Relaxed structures from a DFT study of these cases:
- S in place of one Ru atom 0.2 Å below the Ru/Si-terminated CsCl-type RuSi(110) surface
- S in place of one Ru atom 2.2 Å below the Ru/Si-terminated CsCl-type RuSi(110) surface
- S in place of one Ru atom 4.2 Å below the Ru/Si-terminated CsCl-type RuSi(110) surface

They can include metastable forms, forms that only their symmetry keeps from distorting, and reference structures, such as a clean host or a free molecule. Many lattices were held, and may come from another functional. Learned potentials proposed many of the starting structures, and made any amorphous part.

A slab (35 Ru, 1 S and 36 Si atoms), relaxed in rev-vdW-DF2 with the first 24 atoms held:
72
Lattice="8.7915 0 0 -2.9305 8.2887 0 0 0 23.9" pbc="T T F"
Ru 4.396 0 5.5
Si 1.954 0.691 5.5
Ru -0.488 1.381 5.5
Si 5.861 2.072 5.5
Ru 3.419 2.763 5.5
Si 0.977 3.454 5.5
Ru -1.465 4.144 5.5
Si 4.884 4.835 5.5
Ru 2.442 5.526 5.5
Si 0 6.216 5.5
Ru -2.442 6.907 5.5
Si 3.907 7.598 5.5
Si 0 0 7.572
Ru 6.349 0.691 7.572
Si 3.907 1.381 7.572
Ru 1.465 2.072 7.572
Si -0.977 2.763 7.572
Ru 5.373 3.454 7.572
Si 2.93 4.144 7.572
Ru 0.488 4.835 7.572
Si -1.954 5.526 7.572
Ru 4.396 6.216 7.572
Si 1.954 6.907 7.572
Ru -0.489 7.598 7.572
Si 1.955 0.699 9.646
Ru 8.297 1.376 9.625
Si 5.861 2.07 9.64
Ru 3.425 2.761 9.617
Si 0.983 3.444 9.646
Ru 7.325 4.143 9.634
Si 4.878 4.828 9.641
Ru 2.448 5.526 9.634
Ru 6.344 6.902 9.642
Si 3.909 7.595 9.641
Ru 1.474 8.288 9.634
Si 0.004 6.219 9.657
Si 0.026 0.015 11.724
Ru 6.375 0.69 11.712
Si 3.892 1.376 11.725
Ru 1.473 2.072 11.664
Si -0.961 2.771 11.722
Ru 5.347 3.438 11.7
Si 2.913 4.131 11.741
Ru 0.494 4.833 11.694
Si 6.834 5.532 11.706
Ru 4.382 6.206 11.728
Si 1.956 6.894 11.729
Ru -0.469 7.598 11.7
Ru 4.418 0.006 13.742
Ru -0.407 1.445 13.745
Ru 7.306 4.166 13.692
Ru -2.424 6.951 13.724
Si 5.872 2.052 13.809
Ru 3.342 2.735 13.77
Si 4.91 4.835 13.804
Ru 2.384 5.488 13.795
Si -0.012 6.223 13.782
Si 3.911 7.59 13.815
Si 0.97 3.441 13.937
Si 1.934 0.764 13.996
Ru 5.345 3.393 15.728
Ru 4.395 6.198 15.731
Ru 6.493 0.686 15.758
Si 7.737 2.793 15.826
Ru 0.28 4.824 15.827
Ru -0.445 7.552 15.763
Si 4.006 1.272 15.893
Si 3.062 4.153 15.918
Si -2.859 8.202 15.908
Si 6.748 5.511 16.015
Si 2.01 6.933 15.961
S 1.635 3.615 17.367

A slab (35 Ru, 1 S and 36 Si atoms), relaxed in rev-vdW-DF2 with the first 24 atoms held:
72
Lattice="8.7915 0 0 -2.9305 8.2887 0 0 0 23.9" pbc="T T F"
Ru 4.396 0 5.5
Si 1.954 0.691 5.5
Ru -0.488 1.381 5.5
Si 5.861 2.072 5.5
Ru 3.419 2.763 5.5
Si 0.977 3.454 5.5
Ru -1.465 4.144 5.5
Si 4.884 4.835 5.5
Ru 2.442 5.526 5.5
Si 0 6.216 5.5
Ru -2.442 6.907 5.5
Si 3.907 7.598 5.5
Si 0 0 7.572
Ru 6.349 0.691 7.572
Si 3.907 1.381 7.572
Ru 1.465 2.072 7.572
Si -0.977 2.763 7.572
Ru 5.373 3.454 7.572
Si 2.93 4.144 7.572
Ru 0.488 4.835 7.572
Si -1.954 5.526 7.572
Ru 4.396 6.216 7.572
Si 1.954 6.907 7.572
Ru -0.489 7.598 7.572
Ru 4.404 0.004 9.63
Si 1.949 0.696 9.645
Ru 8.294 1.376 9.625
Si 5.864 2.071 9.644
Ru 3.435 2.769 9.638
Si 0.976 3.443 9.648
Ru 7.322 4.138 9.639
Si 4.885 4.836 9.639
Ru 2.432 5.521 9.635
Ru -2.439 6.903 9.62
Si 3.913 7.597 9.639
Si -0.004 6.217 9.654
Si 0.017 0.006 11.724
Ru 6.359 0.697 11.716
Si 3.878 1.377 11.724
Ru 1.455 2.068 11.666
Si -0.964 2.765 11.738
Ru 5.377 3.453 11.74
Si 2.914 4.145 11.733
Ru 0.47 4.822 11.715
Si -1.947 5.516 11.722
Ru 4.406 6.217 11.681
Si 1.954 6.917 11.702
Ru -0.484 7.589 11.679
Ru 4.359 0.026 13.714
Ru 3.314 2.762 13.746
Ru 2.444 5.557 13.696
Ru -2.417 6.905 13.71
Ru -0.42 1.398 13.772
Si 5.83 2.058 13.816
Ru -1.431 4.124 13.833
Si 4.902 4.838 13.824
Si 0.004 6.23 13.782
Si 3.905 7.578 13.795
Si 1.933 0.764 13.98
Si 0.983 3.441 13.951
Ru 6.373 0.629 15.722
Ru 4.437 6.219 15.744
Ru 5.266 3.398 15.761
Si 2.96 4.256 15.83
Ru 0.628 4.961 15.825
Ru -0.472 7.553 15.764
Si -2.876 8.254 15.836
Si 3.948 1.27 15.898
Si 7.608 2.679 15.95
Si 6.802 5.471 15.96
Si 2.01 6.939 16.075
S 0.31 3.156 17.353

A slab (35 Ru, 1 S and 36 Si atoms), relaxed in rev-vdW-DF2 with the first 24 atoms held:
72
Lattice="8.7915 0 0 -2.9305 8.2887 0 0 0 23.9" pbc="T T F"
Ru 4.396 0 5.5
Si 1.954 0.691 5.5
Ru -0.488 1.381 5.5
Si 5.861 2.072 5.5
Ru 3.419 2.763 5.5
Si 0.977 3.454 5.5
Ru -1.465 4.144 5.5
Si 4.884 4.835 5.5
Ru 2.442 5.526 5.5
Si 0 6.216 5.5
Ru -2.442 6.907 5.5
Si 3.907 7.598 5.5
Si 0 0 7.572
Ru 6.349 0.691 7.572
Si 3.907 1.381 7.572
Ru 1.465 2.072 7.572
Si -0.977 2.763 7.572
Ru 5.373 3.454 7.572
Si 2.93 4.144 7.572
Ru 0.488 4.835 7.572
Si -1.954 5.526 7.572
Ru 4.396 6.216 7.572
Si 1.954 6.907 7.572
Ru -0.489 7.598 7.572
Si 1.952 0.685 9.645
Ru 8.303 1.37 9.628
Si 5.857 2.073 9.639
Si 0.982 3.465 9.635
Ru 7.321 4.144 9.641
Ru 2.447 5.521 9.629
Si -0.01 6.221 9.643
Ru 6.336 6.903 9.633
Si 3.9 7.585 9.627
Ru 1.464 8.285 9.638
Ru 3.441 2.769 9.666
Si 4.891 4.833 9.662
Si -0.928 2.725 11.604
Si 8.774 0.018 11.731
Ru 6.33 0.68 11.713
Si 3.888 1.362 11.722
Ru 1.46 2.086 11.719
Si 2.923 4.152 11.731
Ru 0.471 4.857 11.711
Ru 4.376 6.212 11.709
Si 1.925 6.896 11.723
Ru -0.523 7.617 11.688
Ru 5.423 3.452 11.78
Si -1.948 5.579 11.752
Ru 3.431 2.77 13.749
Ru 6.28 7.006 13.748
Ru 1.372 8.208 13.735
Si 1.911 0.711 13.833
Ru 8.222 1.483 13.757
Si 5.675 1.816 13.842
S 7.026 3.649 13.843
Si 4.751 4.945 13.843
Ru 2.394 5.524 13.753
Si 1.005 3.479 13.853
Si -0.155 6.115 13.856
Si 3.856 7.586 13.858
Ru 5.511 3.48 15.686
Ru 6.292 0.662 15.805
Ru 1.47 2.078 15.774
Ru 0.441 4.824 15.802
Ru 4.342 6.203 15.814
Ru -0.539 7.624 15.783
Si 2.944 4.111 15.94
Si 8.758 0 16.001
Si 3.884 1.424 16.019
Si 1.883 6.853 15.954
Si -2.003 5.674 16.058
Si 7.889 2.509 16.264

A slab (35 Ru, 1 S and 36 Si atoms), relaxed in rev-vdW-DF2 with the first 24 atoms held:
72
Lattice="8.7915 0 0 -2.9305 8.2887 0 0 0 23.9" pbc="T T F"
Ru 4.396 0 5.5
Si 1.954 0.691 5.5
Ru -0.488 1.381 5.5
Si 5.861 2.072 5.5
Ru 3.419 2.763 5.5
Si 0.977 3.454 5.5
Ru -1.465 4.144 5.5
Si 4.884 4.835 5.5
Ru 2.442 5.526 5.5
Si 0 6.216 5.5
Ru -2.442 6.907 5.5
Si 3.907 7.598 5.5
Si 0 0 7.572
Ru 6.349 0.691 7.572
Si 3.907 1.381 7.572
Ru 1.465 2.072 7.572
Si -0.977 2.763 7.572
Ru 5.373 3.454 7.572
Si 2.93 4.144 7.572
Ru 0.488 4.835 7.572
Si -1.954 5.526 7.572
Ru 4.396 6.216 7.572
Si 1.954 6.907 7.572
Ru -0.489 7.598 7.572
Ru 4.396 0 9.619
Si 1.953 0.691 9.646
Ru -0.483 1.388 9.632
Si 5.873 2.073 9.637
Ru 3.423 2.765 9.628
Si 0.969 3.449 9.64
Ru -1.465 4.145 9.63
Si 4.892 4.839 9.64
Ru 2.438 5.524 9.628
Si -0.011 6.215 9.637
Ru 6.343 6.902 9.632
Si 3.909 7.598 9.646
Si -0.001 0.002 11.686
Ru 6.352 0.698 11.683
Si 3.902 1.372 11.712
Ru 1.481 2.083 11.705
Ru 5.399 3.462 11.704
Si 2.931 4.143 11.723
Ru 0.463 4.827 11.705
Ru 4.38 6.205 11.705
Si 1.96 6.914 11.713
Ru -0.491 7.591 11.681
Si -0.999 2.831 11.805
Si 6.86 5.458 11.805
Ru -0.488 1.389 13.68
Ru 3.474 2.785 13.742
Ru 2.391 5.498 13.743
Ru 6.347 6.906 13.678
Ru 1.464 8.285 13.709
Si 1.975 0.706 13.777
Si 5.901 2.111 13.803
Si 0.906 3.467 13.806
Si 4.959 4.82 13.804
Si -0.04 6.175 13.803
Si 3.886 7.582 13.777
Ru 6.371 0.66 15.72
Ru 1.487 2.066 15.714
Ru 5.492 3.48 15.74
Ru 0.372 4.806 15.741
Ru 4.379 6.221 15.712
Ru -0.512 7.624 15.72
Si 2.938 4.14 15.84
Si 3.953 1.403 15.877
Si -0.891 2.527 15.944
Si 6.762 5.737 15.913
Si 1.909 6.877 15.877
Si -2.928 8.285 16.056
S -1.462 4.135 17.469

A slab (35 Ru, 1 S and 36 Si atoms), relaxed in rev-vdW-DF2 with the first 24 atoms held:
72
Lattice="8.7915 0 0 -2.9305 8.2887 0 0 0 23.9" pbc="T T F"
Ru 4.396 0 5.5
Si 1.954 0.691 5.5
Ru -0.488 1.381 5.5
Si 5.861 2.072 5.5
Ru 3.419 2.763 5.5
Si 0.977 3.454 5.5
Ru -1.465 4.144 5.5
Si 4.884 4.835 5.5
Ru 2.442 5.526 5.5
Si 0 6.216 5.5
Ru -2.442 6.907 5.5
Si 3.907 7.598 5.5
Si 0 0 7.572
Ru 6.349 0.691 7.572
Si 3.907 1.381 7.572
Ru 1.465 2.072 7.572
Si -0.977 2.763 7.572
Ru 5.373 3.454 7.572
Si 2.93 4.144 7.572
Ru 0.488 4.835 7.572
Si -1.954 5.526 7.572
Ru 4.396 6.216 7.572
Si 1.954 6.907 7.572
Ru -0.489 7.598 7.572
Si 1.963 0.66 9.612
Ru 8.301 1.371 9.648
Si 5.875 2.086 9.628
Ru 3.421 2.757 9.644
Ru 7.33 4.125 9.639
Si 4.878 4.84 9.643
Ru 2.456 5.505 9.642
Ru 6.345 6.887 9.629
Si 3.896 7.589 9.63
Ru 1.482 8.278 9.63
Si 0.978 3.442 9.656
Si -0.021 6.291 9.787
Si 8.646 0.024 11.702
Ru 6.32 0.717 11.735
Si 3.984 1.509 11.702
Ru 1.485 1.985 11.734
Si -0.973 2.768 11.747
Ru 5.379 3.496 11.732
Si 2.925 4.147 11.747
Ru 0.522 4.756 11.706
Si -1.898 5.545 11.697
Ru 4.39 6.235 11.731
Si 1.938 6.878 11.7
S -0.609 7.959 12.268
Ru 4.297 0.005 13.707
Ru -2.36 6.975 13.706
Ru 8.287 1.407 13.795
Ru 3.39 2.791 13.786
Ru -1.46 4.17 13.769
Si 4.919 4.9 13.844
Ru 2.441 5.55 13.777
Si 3.865 7.63 13.835
Si 5.824 2.112 13.858
Si 0.965 3.482 13.911
Si 0.033 6.135 14
Si 1.892 0.863 14.133
Ru 6.259 0.709 15.758
Ru 5.348 3.506 15.787
Ru 4.46 6.299 15.751
Ru 1.415 2.168 15.938
Ru 0.498 4.849 15.883
Ru -0.489 7.624 15.873
Si 8.754 0.092 16.046
Si 7.752 2.799 16.024
Si 2.949 4.245 16.032
Si -1.945 5.534 16.021
Si 1.968 6.897 16.01
Si 3.873 1.456 16.054

A slab (35 Ru, 1 S and 36 Si atoms), relaxed in rev-vdW-DF2 with the first 24 atoms held:
72
Lattice="8.7915 0 0 -2.9305 8.2887 0 0 0 23.9" pbc="T T F"
Ru 4.396 0 5.5
Si 1.954 0.691 5.5
Ru -0.488 1.381 5.5
Si 5.861 2.072 5.5
Ru 3.419 2.763 5.5
Si 0.977 3.454 5.5
Ru -1.465 4.144 5.5
Si 4.884 4.835 5.5
Ru 2.442 5.526 5.5
Si 0 6.216 5.5
Ru -2.442 6.907 5.5
Si 3.907 7.598 5.5
Si 0 0 7.572
Ru 6.349 0.691 7.572
Si 3.907 1.381 7.572
Ru 1.465 2.072 7.572
Si -0.977 2.763 7.572
Ru 5.373 3.454 7.572
Si 2.93 4.144 7.572
Ru 0.488 4.835 7.572
Si -1.954 5.526 7.572
Ru 4.396 6.216 7.572
Si 1.954 6.907 7.572
Ru -0.489 7.598 7.572
Si 1.905 0.724 9.533
Ru 8.307 1.363 9.649
Si 5.888 2.085 9.64
Ru -1.445 4.119 9.633
Si 4.912 4.845 9.647
Ru 2.456 5.52 9.64
Ru -2.434 6.883 9.643
Si 3.918 7.587 9.647
Ru 4.386 0 9.666
Ru 3.447 2.774 9.65
Si 0.984 3.442 9.661
Si -0.006 6.16 9.65
Ru 6.362 0.709 11.717
Ru 1.51 1.996 11.716
Ru 5.451 3.539 11.72
Ru 0.53 4.757 11.715
Si -1.771 5.702 11.749
Ru 4.427 6.222 11.719
S -0.066 8.118 11.739
Si 5.871 8.246 11.75
Si 4.102 1.649 11.755
Si -0.929 2.754 11.751
Si 2.962 4.154 11.754
Si 2.091 6.809 11.752
Ru 1.413 8.272 13.705
Ru -0.477 1.37 13.76
Ru 3.438 2.781 13.77
Ru -1.437 4.134 13.77
Ru 2.458 5.524 13.78
Ru -2.432 6.892 13.771
Si 5.881 2.101 13.874
Si 0.983 3.46 13.891
Si 4.91 4.865 13.884
Si -0.004 6.172 13.927
Si 3.916 7.592 13.872
Si 1.904 0.751 14.008
Ru 6.298 0.699 15.765
Ru 5.372 3.475 15.81
Ru 0.501 4.843 15.845
Ru 4.388 6.235 15.829
Ru -0.493 7.614 15.839
Ru 1.454 2.118 15.858
Si 8.768 0.037 16.017
Si 3.891 1.407 16.03
Si 7.801 2.781 15.981
Si -1.951 5.532 15.997
Si 1.941 6.931 15.971
Si 2.942 4.177 16.069
